Relaxed structures from a DFT study of an adlayer of CH3C on N/Ti-terminated TiN(100)

They can include metastable forms and reference structures, such as a clean host or a free molecule. Learned potentials proposed many of the starting structures, and made any amorphous part.

A slab (C8H12N48Ti48), relaxed in rev-vdW-DF2 with the first 48 atoms held:
116
Lattice="10.7848 0 0 -4.148 9.9552 0 0 0 22.5" pbc="T T F"
N 0.01 0 6
Ti 2.084 0.415 6
N 4.158 0.83 6
Ti 6.232 1.244 6
N 8.306 1.659 6
Ti -0.405 2.074 6
N 1.669 2.489 6
Ti 3.743 2.904 6
N 5.817 3.318 6
Ti 7.891 3.733 6
N -0.82 4.148 6
Ti 1.254 4.563 6
N 3.328 4.978 6
Ti 5.402 5.392 6
N 7.476 5.807 6
Ti -1.234 6.222 6
N 0.84 6.637 6
Ti 2.914 7.052 6
N 4.988 7.466 6
Ti 7.062 7.881 6
N -1.649 8.296 6
Ti 0.425 8.711 6
N 2.499 9.126 6
Ti 4.573 9.54 6
Ti 0.01 0 8.115
N 2.084 0.415 8.115
Ti 4.158 0.83 8.115
N 6.232 1.244 8.115
Ti 8.306 1.659 8.115
N -0.405 2.074 8.115
Ti 1.669 2.489 8.115
N 3.743 2.904 8.115
Ti 5.817 3.318 8.115
N 7.891 3.733 8.115
Ti -0.82 4.148 8.115
N 1.254 4.563 8.115
Ti 3.328 4.978 8.115
N 5.402 5.392 8.115
Ti 7.476 5.807 8.115
N -1.234 6.222 8.115
Ti 0.84 6.637 8.115
N 2.914 7.052 8.115
Ti 4.988 7.466 8.115
N 7.062 7.881 8.115
Ti -1.649 8.296 8.115
N 0.425 8.711 8.115
Ti 2.499 9.126 8.115
N 4.573 9.54 8.115
N 0.005 0.009 10.238
Ti 2.074 0.44 10.2
N 4.153 0.83 10.238
Ti 6.228 1.243 10.218
N 8.312 1.655 10.237
N 5.819 3.319 10.234
Ti 7.909 3.726 10.212
Ti 1.252 4.569 10.184
Ti 5.398 5.395 10.213
N 7.485 5.801 10.232
Ti -1.201 6.202 10.249
Ti 2.902 7.045 10.236
N 4.985 7.463 10.224
Ti 7.059 7.872 10.223
N -1.648 8.302 10.234
Ti 0.438 8.701 10.194
Ti 4.562 9.537 10.229
Ti -0.383 2.113 10.257
N 1.669 2.492 10.267
Ti 3.713 2.927 10.254
N -0.821 4.15 10.259
N 3.336 4.976 10.255
N 0.839 6.647 10.267
N 2.498 9.12 10.257
Ti 4.177 0.764 12.206
Ti 8.216 1.605 12.217
Ti 5.908 3.324 12.207
N 1.267 4.599 12.168
Ti 7.406 5.801 12.21
Ti 5.103 7.488 12.202
Ti -1.682 8.374 12.202
Ti 6.657 9.884 12.216
Ti 3.281 4.976 12.342
N 3.026 7.067 12.337
N 0.379 8.724 12.324
Ti 2.455 9.131 12.286
N 2.088 0.432 12.368
N 6.215 1.23 12.408
N -0.461 2.028 12.387
Ti 1.667 2.535 12.446
N 3.81 2.889 12.381
N 7.899 3.731 12.387
Ti -0.758 4.163 12.393
N 5.408 5.379 12.393
N -1.288 6.248 12.378
N 7.092 7.876 12.417
N 4.579 9.53 12.389
Ti 0.834 6.63 12.466
C 3.253 3.263 13.642
C 2.47 7.064 13.64
C -0.041 2.53 13.661
C -0.743 5.911 13.664
H 4.163 7.977 14.72
C -0.627 1.983 14.939
C 4.007 3.004 14.923
C -1.476 6.27 14.933
C 3.344 7.238 14.864
H 9.05 2.05 14.982
H 5.001 3.501 14.964
H 8.305 5.8 15.014
H -0.353 0.928 15.142
H 4.17 1.927 15.128
H -1.613 7.361 15.081
H 3.807 6.293 15.201
H 2.734 7.604 15.704
H -0.247 2.574 15.786
H 3.426 3.4 15.769
H -0.894 5.907 15.792

A slab (C10H15N48Ti48), relaxed in rev-vdW-DF2 with the first 48 atoms held:
121
Lattice="10.7848 0 0 -4.148 9.9552 0 0 0 22.5" pbc="T T F"
N 0.01 0 6
Ti 2.084 0.415 6
N 4.158 0.83 6
Ti 6.232 1.244 6
N 8.306 1.659 6
Ti -0.405 2.074 6
N 1.669 2.489 6
Ti 3.743 2.904 6
N 5.817 3.318 6
Ti 7.891 3.733 6
N -0.82 4.148 6
Ti 1.254 4.563 6
N 3.328 4.978 6
Ti 5.402 5.392 6
N 7.476 5.807 6
Ti -1.234 6.222 6
N 0.84 6.637 6
Ti 2.914 7.052 6
N 4.988 7.466 6
Ti 7.062 7.881 6
N -1.649 8.296 6
Ti 0.425 8.711 6
N 2.499 9.126 6
Ti 4.573 9.54 6
Ti 0.01 0 8.115
N 2.084 0.415 8.115
Ti 4.158 0.83 8.115
N 6.232 1.244 8.115
Ti 8.306 1.659 8.115
N -0.405 2.074 8.115
Ti 1.669 2.489 8.115
N 3.743 2.904 8.115
Ti 5.817 3.318 8.115
N 7.891 3.733 8.115
Ti -0.82 4.148 8.115
N 1.254 4.563 8.115
Ti 3.328 4.978 8.115
N 5.402 5.392 8.115
Ti 7.476 5.807 8.115
N -1.234 6.222 8.115
Ti 0.84 6.637 8.115
N 2.914 7.052 8.115
Ti 4.988 7.466 8.115
N 7.062 7.881 8.115
Ti -1.649 8.296 8.115
N 0.425 8.711 8.115
Ti 2.499 9.126 8.115
N 4.573 9.54 8.115
N 0.012 0.006 10.223
Ti 2.082 0.429 10.201
N 4.156 0.834 10.237
Ti 6.223 1.252 10.209
N 8.312 1.654 10.221
Ti -0.38 2.108 10.231
N 1.673 2.486 10.245
Ti 7.909 3.744 10.188
Ti 1.245 4.559 10.168
Ti -1.23 6.203 10.234
N 0.837 6.646 10.248
N 4.983 7.454 10.239
Ti 7.063 7.865 10.222
N -1.648 8.298 10.231
Ti 0.427 8.707 10.206
N 2.497 9.119 10.225
Ti 4.577 9.525 10.219
Ti 3.723 2.937 10.288
N 5.824 3.324 10.28
N -0.822 4.146 10.254
N 3.328 4.979 10.283
Ti 5.41 5.377 10.311
N 7.474 5.801 10.259
Ti 2.898 7.013 10.268
N 1.215 4.568 12.147
Ti 4.188 0.764 12.215
Ti 8.26 1.605 12.19
N 7.952 3.665 12.238
Ti 5.042 7.593 12.206
Ti -1.683 8.402 12.204
Ti 2.489 9.221 12.201
Ti 6.656 9.883 12.199
Ti 7.509 5.756 12.325
Ti 0.812 6.596 12.328
N 2.084 0.433 12.388
N 6.223 1.262 12.426
N -0.424 1.998 12.363
Ti 1.639 2.516 12.354
N 3.77 2.864 12.414
Ti 5.956 3.282 12.352
N 5.355 5.461 12.422
N -1.263 6.327 12.358
N 2.916 7.135 12.393
N 7.08 7.874 12.418
N 0.418 8.716 12.383
N 4.576 9.553 12.399
Ti -0.793 4.138 12.47
Ti 3.143 4.958 12.485
C 5.935 4.962 13.607
C -0.125 2.555 13.654
C 3.224 3.264 13.673
C -1.078 5.778 13.662
C 2.548 6.577 13.658
H -0.883 7.671 14.77
H 3.521 1.499 14.944
C -0.401 1.772 14.916
C -1.259 6.632 14.898
C 2.65 7.405 14.916
H 1.991 8.3 14.905
H 0.116 0.789 14.952
C 3.656 2.601 14.954
C 5.628 5.516 14.97
H 5.779 6.614 15.03
H 9.308 1.586 15.106
H 3.677 7.758 15.134
H 4.716 2.803 15.205
H -2.308 6.703 15.237
H 4.587 5.309 15.279
H 6.304 5.061 15.711
H -0.685 6.193 15.728
H -0.025 2.347 15.775
H 3.041 2.982 15.784
H 2.333 6.799 15.777

A slab (C10H15N48Ti48), relaxed in rev-vdW-DF2 with the first 48 atoms held:
121
Lattice="10.7848 0 0 -4.148 9.9552 0 0 0 22.5" pbc="T T F"
N 0.01 0 6
Ti 2.084 0.415 6
N 4.158 0.83 6
Ti 6.232 1.244 6
N 8.306 1.659 6
Ti -0.405 2.074 6
N 1.669 2.489 6
Ti 3.743 2.904 6
N 5.817 3.318 6
Ti 7.891 3.733 6
N -0.82 4.148 6
Ti 1.254 4.563 6
N 3.328 4.978 6
Ti 5.402 5.392 6
N 7.476 5.807 6
Ti -1.234 6.222 6
N 0.84 6.637 6
Ti 2.914 7.052 6
N 4.988 7.466 6
Ti 7.062 7.881 6
N -1.649 8.296 6
Ti 0.425 8.711 6
N 2.499 9.126 6
Ti 4.573 9.54 6
Ti 0.01 0 8.115
N 2.084 0.415 8.115
Ti 4.158 0.83 8.115
N 6.232 1.244 8.115
Ti 8.306 1.659 8.115
N -0.405 2.074 8.115
Ti 1.669 2.489 8.115
N 3.743 2.904 8.115
Ti 5.817 3.318 8.115
N 7.891 3.733 8.115
Ti -0.82 4.148 8.115
N 1.254 4.563 8.115
Ti 3.328 4.978 8.115
N 5.402 5.392 8.115
Ti 7.476 5.807 8.115
N -1.234 6.222 8.115
Ti 0.84 6.637 8.115
N 2.914 7.052 8.115
Ti 4.988 7.466 8.115
N 7.062 7.881 8.115
Ti -1.649 8.296 8.115
N 0.425 8.711 8.115
Ti 2.499 9.126 8.115
N 4.573 9.54 8.115
Ti 2.086 0.412 10.22
N 4.165 0.833 10.219
Ti 6.235 1.252 10.211
N 8.31 1.664 10.233
Ti -0.406 2.084 10.197
N 1.676 2.483 10.243
Ti 3.738 2.922 10.218
N 5.824 3.316 10.245
Ti 1.262 4.56 10.171
Ti 5.382 5.389 10.181
Ti 2.908 7.027 10.231
N -1.655 8.289 10.239
Ti 0.43 8.701 10.216
N 2.507 9.121 10.227
Ti 4.584 9.534 10.214
N -4.135 9.953 10.231
Ti 7.871 3.768 10.276
N -0.82 4.154 10.274
N 3.319 4.974 10.259
N 7.465 5.807 10.289
Ti -1.235 6.209 10.306
N 0.832 6.632 10.251
N 4.982 7.471 10.254
Ti 7.043 7.842 10.27
Ti 0.01 0.106 12.208
Ti 4.199 0.742 12.194
Ti 8.338 1.585 12.209
N 1.276 4.526 12.187
N 5.326 5.367 12.19
Ti -1.592 8.422 12.204
Ti 2.481 9.231 12.201
Ti 1.675 2.493 12.284
N 3.779 2.81 12.321
Ti 5.802 3.332 12.307
Ti -0.683 4.114 12.341
Ti 0.863 6.583 12.32
Ti 4.962 7.422 12.325
N 2.101 0.433 12.402
N 6.243 1.263 12.401
N -0.389 2.098 12.425
N 7.931 3.694 12.396
N -1.288 6.297 12.423
N 2.887 7.151 12.351
N 7.065 7.966 12.398
N 0.444 8.698 12.412
N 4.576 9.541 12.392
Ti 3.297 4.958 12.485
Ti 7.288 5.778 12.484
C 3.428 3.244 13.632
C 7.344 4.048 13.644
C -0.731 5.775 13.609
C 2.937 6.591 13.661
C 6.707 7.394 13.655
H 3.515 1.325 14.723
H 2.036 8.271 14.761
H 7.649 2.269 14.902
C 3.749 2.405 14.852
C 7.772 3.374 14.921
C 2.779 7.455 14.893
C 6.782 8.217 14.917
H 6.115 9.107 14.901
C -1.029 6.333 14.973
H -0.886 7.432 15.028
H -2.982 8.58 15.146
H 4.803 2.478 15.175
H 8.829 3.585 15.172
H 3.723 7.921 15.229
H -2.064 6.119 15.297
H 3.136 2.751 15.697
H -0.341 5.887 15.707
H 2.416 6.837 15.727
H 7.158 3.742 15.757
H 6.463 7.606 15.775

A slab (C10H15N48Ti48), relaxed in rev-vdW-DF2 with the first 48 atoms held:
121
Lattice="10.7848 0 0 -4.148 9.9552 0 0 0 22.5" pbc="T T F"
N 0.01 0 6
Ti 2.084 0.415 6
N 4.158 0.83 6
Ti 6.232 1.244 6
N 8.306 1.659 6
Ti -0.405 2.074 6
N 1.669 2.489 6
Ti 3.743 2.904 6
N 5.817 3.318 6
Ti 7.891 3.733 6
N -0.82 4.148 6
Ti 1.254 4.563 6
N 3.328 4.978 6
Ti 5.402 5.392 6
N 7.476 5.807 6
Ti -1.234 6.222 6
N 0.84 6.637 6
Ti 2.914 7.052 6
N 4.988 7.466 6
Ti 7.062 7.881 6
N -1.649 8.296 6
Ti 0.425 8.711 6
N 2.499 9.126 6
Ti 4.573 9.54 6
Ti 0.01 0 8.115
N 2.084 0.415 8.115
Ti 4.158 0.83 8.115
N 6.232 1.244 8.115
Ti 8.306 1.659 8.115
N -0.405 2.074 8.115
Ti 1.669 2.489 8.115
N 3.743 2.904 8.115
Ti 5.817 3.318 8.115
N 7.891 3.733 8.115
Ti -0.82 4.148 8.115
N 1.254 4.563 8.115
Ti 3.328 4.978 8.115
N 5.402 5.392 8.115
Ti 7.476 5.807 8.115
N -1.234 6.222 8.115
Ti 0.84 6.637 8.115
N 2.914 7.052 8.115
Ti 4.988 7.466 8.115
N 7.062 7.881 8.115
Ti -1.649 8.296 8.115
N 0.425 8.711 8.115
Ti 2.499 9.126 8.115
N 4.573 9.54 8.115
Ti 2.086 0.412 10.22
N 4.165 0.834 10.219
Ti 6.235 1.252 10.21
N 8.31 1.664 10.233
Ti -0.406 2.084 10.197
N 1.677 2.483 10.243
Ti 3.738 2.922 10.218
N 5.825 3.316 10.245
Ti 1.262 4.56 10.172
Ti 5.382 5.389 10.181
Ti 2.908 7.027 10.231
N -1.655 8.289 10.239
Ti 0.43 8.701 10.216
N 2.507 9.121 10.227
Ti 4.584 9.534 10.214
N -4.135 9.953 10.231
Ti 7.871 3.768 10.276
N -0.82 4.154 10.274
N 3.319 4.974 10.259
N 7.465 5.807 10.289
Ti -1.235 6.209 10.306
N 0.832 6.632 10.251
N 4.982 7.471 10.254
Ti 7.043 7.842 10.27
Ti 0.01 0.106 12.208
Ti 4.199 0.742 12.194
Ti 8.338 1.585 12.209
N 1.276 4.526 12.188
N 5.327 5.367 12.19
Ti -1.592 8.422 12.204
Ti 2.481 9.231 12.201
Ti 1.676 2.493 12.284
N 3.779 2.81 12.321
Ti 5.802 3.332 12.307
Ti -0.683 4.113 12.341
Ti 0.863 6.582 12.32
Ti 4.962 7.422 12.325
N 2.102 0.433 12.402
N 6.243 1.263 12.401
N -0.389 2.098 12.425
N 7.931 3.694 12.396
N -1.288 6.296 12.423
N 2.887 7.151 12.351
N 7.065 7.966 12.397
N 0.444 8.698 12.413
N 4.576 9.541 12.392
Ti 3.298 4.958 12.485
Ti 7.288 5.778 12.484
C 3.429 3.245 13.632
C 7.344 4.048 13.644
C -0.731 5.775 13.609
C 2.94 6.591 13.661
C 6.708 7.395 13.655
H 3.517 1.326 14.723
H 2.008 8.246 14.774
H 7.656 2.268 14.9
C 3.75 2.406 14.852
C 7.774 3.374 14.921
C 2.781 7.457 14.893
C 6.784 8.22 14.916
H 6.119 9.11 14.899
C -1.029 6.333 14.973
H -0.885 7.432 15.028
H -2.979 8.582 15.145
H 4.804 2.48 15.176
H 8.83 3.589 15.173
H 3.716 7.956 15.206
H -2.063 6.119 15.297
H 3.136 2.751 15.697
H -0.34 5.886 15.707
H 2.459 6.829 15.737
H 7.158 3.738 15.757
H 6.465 7.609 15.775

A slab (C10H15N48Ti48), relaxed in rev-vdW-DF2 with the first 48 atoms held:
121
Lattice="10.7848 0 0 -4.148 9.9552 0 0 0 22.5" pbc="T T F"
N 0.01 0 6
Ti 2.084 0.415 6
N 4.158 0.83 6
Ti 6.232 1.244 6
N 8.306 1.659 6
Ti -0.405 2.074 6
N 1.669 2.489 6
Ti 3.743 2.904 6
N 5.817 3.318 6
Ti 7.891 3.733 6
N -0.82 4.148 6
Ti 1.254 4.563 6
N 3.328 4.978 6
Ti 5.402 5.392 6
N 7.476 5.807 6
Ti -1.234 6.222 6
N 0.84 6.637 6
Ti 2.914 7.052 6
N 4.988 7.466 6
Ti 7.062 7.881 6
N -1.649 8.296 6
Ti 0.425 8.711 6
N 2.499 9.126 6
Ti 4.573 9.54 6
Ti 0.01 0 8.115
N 2.084 0.415 8.115
Ti 4.158 0.83 8.115
N 6.232 1.244 8.115
Ti 8.306 1.659 8.115
N -0.405 2.074 8.115
Ti 1.669 2.489 8.115
N 3.743 2.904 8.115
Ti 5.817 3.318 8.115
N 7.891 3.733 8.115
Ti -0.82 4.148 8.115
N 1.254 4.563 8.115
Ti 3.328 4.978 8.115
N 5.402 5.392 8.115
Ti 7.476 5.807 8.115
N -1.234 6.222 8.115
Ti 0.84 6.637 8.115
N 2.914 7.052 8.115
Ti 4.988 7.466 8.115
N 7.062 7.881 8.115
Ti -1.649 8.296 8.115
N 0.425 8.711 8.115
Ti 2.499 9.126 8.115
N 4.573 9.54 8.115
Ti 6.217 1.223 10.225
Ti 3.735 2.887 10.194
N 5.818 3.313 10.224
Ti 7.913 3.721 10.229
Ti 1.241 4.579 10.187
N 3.331 4.983 10.221
Ti 5.414 5.392 10.217
N 7.489 5.802 10.225
Ti -1.214 6.233 10.23
Ti 2.885 7.083 10.218
N 4.986 7.464 10.221
Ti 7.075 7.875 10.208
Ti 0.435 8.709 10.175
Ti 4.56 9.549 10.201
N -4.137 9.953 10.242
Ti 2.108 0.408 10.288
N 4.147 0.831 10.262
N 8.3 1.659 10.262
Ti -0.384 2.097 10.282
N 1.669 2.493 10.289
N -0.82 4.148 10.265
N 0.845 6.64 10.254
N -1.649 8.3 10.256
N 2.504 9.128 10.262
Ti 5.782 3.43 12.196
Ti 3.37 4.939 12.184
Ti 7.375 5.787 12.204
Ti 5.054 7.449 12.192
N 0.452 8.703 12.158
Ti 6.57 9.832 12.199
N 6.161 1.36 12.335
Ti 8.223 1.606 12.272
Ti -0.77 4.179 12.329
N 1.325 4.627 12.255
N 4.592 9.498 12.343
N 2.007 0.44 12.435
Ti 4.175 0.767 12.36
N -0.479 2.015 12.402
Ti 1.688 2.64 12.358
N 3.719 2.913 12.403
N 7.877 3.73 12.396
N 5.381 5.412 12.422
N -1.332 6.193 12.354
N 2.973 7.032 12.362
N 7.075 7.867 12.393
Ti -1.57 8.282 12.352
Ti 2.475 9.106 12.443
Ti 0.856 6.676 12.457
C 2.655 0.031 13.632
C 6.325 0.801 13.633
C -0.019 2.582 13.61
C -0.785 6.396 13.658
C 2.447 7.362 13.665
H 5.387 2.442 14.757
H -2.675 6.539 14.778
C 6.177 1.668 14.864
C -0.64 2.199 14.932
C -1.628 6.183 14.896
C 3.177 6.945 14.92
C 2.151 0.306 15.019
H 9.919 1.115 15.009
H 4.205 7.356 14.998
H 9.193 2.735 15.123
H 3.251 5.846 15.052
H 7.107 2.191 15.157
H -1.676 5.13 15.227
H -2.995 9.822 15.22
H 2.09 1.384 15.257
H 5.888 1.039 15.719
H -1.197 6.758 15.73
H -1.299 9.803 15.737
H 0.03 2.453 15.765
H 2.624 7.327 15.791

A slab (C12H18N48Ti48), relaxed in rev-vdW-DF2 with the first 48 atoms held:
126
Lattice="10.7848 0 0 -4.148 9.9552 0 0 0 22.5" pbc="T T F"
N 0.01 0 6
Ti 2.084 0.415 6
N 4.158 0.83 6
Ti 6.232 1.244 6
N 8.306 1.659 6
Ti -0.405 2.074 6
N 1.669 2.489 6
Ti 3.743 2.904 6
N 5.817 3.318 6
Ti 7.891 3.733 6
N -0.82 4.148 6
Ti 1.254 4.563 6
N 3.328 4.978 6
Ti 5.402 5.392 6
N 7.476 5.807 6
Ti -1.234 6.222 6
N 0.84 6.637 6
Ti 2.914 7.052 6
N 4.988 7.466 6
Ti 7.062 7.881 6
N -1.649 8.296 6
Ti 0.425 8.711 6
N 2.499 9.126 6
Ti 4.573 9.54 6
Ti 0.01 0 8.115
N 2.084 0.415 8.115
Ti 4.158 0.83 8.115
N 6.232 1.244 8.115
Ti 8.306 1.659 8.115
N -0.405 2.074 8.115
Ti 1.669 2.489 8.115
N 3.743 2.904 8.115
Ti 5.817 3.318 8.115
N 7.891 3.733 8.115
Ti -0.82 4.148 8.115
N 1.254 4.563 8.115
Ti 3.328 4.978 8.115
N 5.402 5.392 8.115
Ti 7.476 5.807 8.115
N -1.234 6.222 8.115
Ti 0.84 6.637 8.115
N 2.914 7.052 8.115
Ti 4.988 7.466 8.115
N 7.062 7.881 8.115
Ti -1.649 8.296 8.115
N 0.425 8.711 8.115
Ti 2.499 9.126 8.115
N 4.573 9.54 8.115
N 0.013 0.005 10.242
N 8.306 1.659 10.225
N 5.814 3.313 10.242
Ti 7.902 3.731 10.21
N -0.822 4.147 10.247
Ti 1.252 4.576 10.169
N 3.335 4.974 10.245
Ti 5.398 5.389 10.209
N 7.482 5.81 10.22
Ti -1.212 6.226 10.22
N 0.84 6.637 10.248
Ti 2.89 7.052 10.219
N 4.982 7.463 10.221
Ti 7.067 7.884 10.207
N -1.656 8.3 10.243
Ti 0.426 8.7 10.166
N 2.501 9.127 10.245
Ti 4.562 9.542 10.208
Ti 2.117 0.421 10.296
N 4.154 0.828 10.284
Ti 6.199 1.212 10.266
Ti -0.372 2.106 10.265
N 1.673 2.492 10.286
Ti 3.71 2.898 10.294
N 0.431 8.649 12.149
Ti 8.305 1.659 12.184
Ti 5.9 3.419 12.203
N 1.246 4.63 12.155
Ti 7.382 5.804 12.193
Ti 5.081 7.467 12.192
Ti 6.566 9.854 12.202
Ti -0.785 4.188 12.321
Ti 3.285 5.006 12.318
N -1.335 6.198 12.34
N 3.014 7.075 12.34
Ti -1.6 8.268 12.32
Ti 2.457 9.085 12.323
N 2.011 0.429 12.43
N 6.284 1.279 12.445
N -0.456 2.038 12.44
N 3.817 2.89 12.427
N 7.902 3.744 12.393
N 5.384 5.402 12.407
N 7.078 7.873 12.403
N 4.564 9.53 12.39
Ti 4.192 0.65 12.473
Ti 1.634 2.671 12.472
Ti 0.84 6.64 12.495
C 2.617 0.015 13.655
C 5.865 0.685 13.679
C -0.042 2.63 13.675
C 3.209 3.298 13.652
C -0.802 6.317 13.66
C 2.47 7.013 13.66
H -2.704 6.563 14.745
H 4.099 7.998 14.768
C -1.679 6.154 14.883
C 3.346 7.188 14.882
C 1.941 0.104 14.992
C 6.552 1.006 14.98
C -0.731 2.305 14.973
H 9.028 2.717 15.042
C 3.893 3.226 14.985
H 4.879 3.737 15.01
H -3.193 9.549 15.027
H 7.575 0.588 15.051
H 9.978 1.217 15.164
H 6.63 2.093 15.175
H -1.784 5.106 15.215
H 3.89 6.271 15.171
H 1.784 1.15 15.309
H 4.054 2.184 15.312
H 3.26 3.724 15.736
H -1.236 6.71 15.723
H 2.715 7.468 15.738
H -1.571 9.566 15.743
H 5.976 0.57 15.81
H -0.159 2.739 15.807

A slab (C12H18N48Ti48), relaxed in rev-vdW-DF2 with the first 48 atoms held:
126
Lattice="10.7848 0 0 -4.148 9.9552 0 0 0 22.5" pbc="T T F"
N 0.01 0 6
Ti 2.084 0.415 6
N 4.158 0.83 6
Ti 6.232 1.244 6
N 8.306 1.659 6
Ti -0.405 2.074 6
N 1.669 2.489 6
Ti 3.743 2.904 6
N 5.817 3.318 6
Ti 7.891 3.733 6
N -0.82 4.148 6
Ti 1.254 4.563 6
N 3.328 4.978 6
Ti 5.402 5.392 6
N 7.476 5.807 6
Ti -1.234 6.222 6
N 0.84 6.637 6
Ti 2.914 7.052 6
N 4.988 7.466 6
Ti 7.062 7.881 6
N -1.649 8.296 6
Ti 0.425 8.711 6
N 2.499 9.126 6
Ti 4.573 9.54 6
Ti 0.01 0 8.115
N 2.084 0.415 8.115
Ti 4.158 0.83 8.115
N 6.232 1.244 8.115
Ti 8.306 1.659 8.115
N -0.405 2.074 8.115
Ti 1.669 2.489 8.115
N 3.743 2.904 8.115
Ti 5.817 3.318 8.115
N 7.891 3.733 8.115
Ti -0.82 4.148 8.115
N 1.254 4.563 8.115
Ti 3.328 4.978 8.115
N 5.402 5.392 8.115
Ti 7.476 5.807 8.115
N -1.234 6.222 8.115
Ti 0.84 6.637 8.115
N 2.914 7.052 8.115
Ti 4.988 7.466 8.115
N 7.062 7.881 8.115
Ti -1.649 8.296 8.115
N 0.425 8.711 8.115
Ti 2.499 9.126 8.115
N 4.573 9.54 8.115
N 0.013 0.006 10.242
N 8.306 1.659 10.225
N 5.814 3.313 10.242
Ti 7.902 3.732 10.209
N -0.822 4.147 10.246
Ti 1.253 4.575 10.168
N 3.336 4.974 10.244
Ti 5.398 5.389 10.208
N 7.482 5.811 10.221
Ti -1.211 6.222 10.219
N 0.84 6.637 10.248
Ti 2.891 7.052 10.219
N 4.982 7.463 10.221
Ti 7.066 7.884 10.208
N -1.657 8.3 10.244
Ti 0.426 8.699 10.168
N 2.501 9.126 10.246
Ti 4.562 9.542 10.209
Ti 2.117 0.421 10.294
N 4.154 0.827 10.285
Ti 6.199 1.212 10.266
Ti -0.372 2.107 10.266
N 1.673 2.491 10.285
Ti 3.71 2.897 10.294
Ti 8.306 1.659 12.184
Ti 5.899 3.419 12.203
N 1.249 4.628 12.152
Ti 7.382 5.806 12.193
Ti 5.082 7.467 12.193
N 0.43 8.646 12.152
Ti 6.565 9.854 12.203
Ti -0.778 4.19 12.323
Ti 3.285 5.006 12.318
N -1.336 6.199 12.34
N 3.015 7.075 12.34
Ti -1.606 8.268 12.318
Ti 2.457 9.084 12.323
N 2.01 0.429 12.428
N 6.284 1.279 12.444
N -0.457 2.04 12.444
N 3.817 2.889 12.428
N 7.901 3.743 12.39
N 5.385 5.401 12.406
N 7.079 7.873 12.406
N 4.563 9.531 12.39
Ti 4.193 0.649 12.472
Ti 1.634 2.669 12.472
Ti 0.84 6.637 12.495
C 2.618 0.019 13.652
C 5.867 0.685 13.678
C -0.039 2.633 13.678
C 3.21 3.299 13.652
C -0.794 6.271 13.66
C 2.473 7.003 13.66
H 8.365 5.281 14.767
H 4.101 7.991 14.766
C -1.669 6.092 14.882
C 3.348 7.181 14.882
C 1.938 0.099 14.987
H 7.582 0.596 15.045
C 6.555 1.007 14.978
C -0.727 2.312 14.978
H 9.031 2.722 15.045
C 3.889 3.219 14.987
H 4.876 3.729 15.019
H -3.197 9.544 15.018
H 9.986 1.224 15.176
H 6.627 2.095 15.174
H 3.893 6.265 15.173
H -2.215 7.008 15.172
H 1.778 1.143 15.309
H 4.048 2.174 15.309
H 3.254 3.714 15.739
H -1.037 5.813 15.738
H 2.717 7.463 15.738
H -1.575 9.56 15.739
H 5.984 0.567 15.809
H -0.156 2.753 15.809

A slab (C12H18N48Ti48), relaxed in rev-vdW-DF2 with the first 48 atoms held:
126
Lattice="10.7848 0 0 -4.148 9.9552 0 0 0 22.5" pbc="T T F"
N 0.01 0 6
Ti 2.084 0.415 6
N 4.158 0.83 6
Ti 6.232 1.244 6
N 8.306 1.659 6
Ti -0.405 2.074 6
N 1.669 2.489 6
Ti 3.743 2.904 6
N 5.817 3.318 6
Ti 7.891 3.733 6
N -0.82 4.148 6
Ti 1.254 4.563 6
N 3.328 4.978 6
Ti 5.402 5.392 6
N 7.476 5.807 6
Ti -1.234 6.222 6
N 0.84 6.637 6
Ti 2.914 7.052 6
N 4.988 7.466 6
Ti 7.062 7.881 6
N -1.649 8.296 6
Ti 0.425 8.711 6
N 2.499 9.126 6
Ti 4.573 9.54 6
Ti 0.01 0 8.115
N 2.084 0.415 8.115
Ti 4.158 0.83 8.115
N 6.232 1.244 8.115
Ti 8.306 1.659 8.115
N -0.405 2.074 8.115
Ti 1.669 2.489 8.115
N 3.743 2.904 8.115
Ti 5.817 3.318 8.115
N 7.891 3.733 8.115
Ti -0.82 4.148 8.115
N 1.254 4.563 8.115
Ti 3.328 4.978 8.115
N 5.402 5.392 8.115
Ti 7.476 5.807 8.115
N -1.234 6.222 8.115
Ti 0.84 6.637 8.115
N 2.914 7.052 8.115
Ti 4.988 7.466 8.115
N 7.062 7.881 8.115
Ti -1.649 8.296 8.115
N 0.425 8.711 8.115
Ti 2.499 9.126 8.115
N 4.573 9.54 8.115
Ti 2.071 0.43 10.193
N 4.15 0.839 10.222
Ti 6.212 1.26 10.192
N 8.298 1.653 10.196
Ti -0.392 2.082 10.203
Ti 7.89 3.743 10.164
N -0.824 4.146 10.24
Ti 1.247 4.553 10.173
Ti -1.253 6.19 10.239
N 0.847 6.642 10.248
Ti 2.926 7.013 10.233
N -1.649 8.293 10.228
Ti 0.422 8.707 10.207
N 2.499 9.125 10.212
Ti 4.593 9.525 10.184
N 1.663 2.483 10.261
Ti 3.705 2.939 10.258
N 5.805 3.332 10.267
N 3.325 4.979 10.3
N 7.475 5.795 10.281
N 4.996 7.466 10.293
Ti 7.051 7.862 10.28
N -4.132 9.951 10.253
Ti 5.415 5.394 10.354
Ti 8.196 1.614 12.149
Ti 4.183 0.772 12.196
N 7.916 3.636 12.212
N 1.192 4.565 12.206
Ti -1.547 8.392 12.181
Ti 2.447 9.23 12.178
Ti 0.036 0.017 12.309
N -0.515 2.034 12.302
Ti 5.909 3.272 12.33
Ti -0.791 4.117 12.322
Ti 0.877 6.646 12.294
N 4.501 9.602 12.307
N 2.107 0.408 12.351
N 6.195 1.26 12.415
Ti 1.628 2.487 12.426
N 3.748 2.857 12.392
Ti 7.552 5.621 12.438
N -1.181 6.261 12.383
N 2.96 7.153 12.37
Ti 4.978 7.662 12.357
N 7.186 7.856 12.395
N 0.447 8.713 12.408
Ti 3.138 4.941 12.498
N 5.366 5.438 12.457
C -0.039 2.223 13.632
C 2.599 6.596 13.639
C 6.543 8.208 13.602
C 3.221 3.223 13.68
C 5.94 4.947 13.654
C -1.485 5.662 13.652
H 8.812 2.429 14.674
C 9.83 2.006 14.822
H 2.063 8.372 14.83
H 3.497 1.392 14.858
C 3.674 2.487 14.918
C -0.814 6.119 14.933
C 2.675 7.446 14.888
C 7.263 8.22 14.925
H -2.58 8.807 14.895
C 5.465 5.29 15.036
H -0.712 7.22 15.013
H 9.712 0.944 15.107
H 0.196 5.687 15.066
H 3.707 7.749 15.148
H 4.746 2.638 15.152
H 4.429 4.961 15.223
H 5.495 6.378 15.217
H 7.518 7.205 15.276
H -0.536 2.526 15.697
H 2.289 6.874 15.746
H 6.628 8.69 15.692
H 3.095 2.842 15.784
H 6.127 4.812 15.775
H -1.414 5.792 15.797
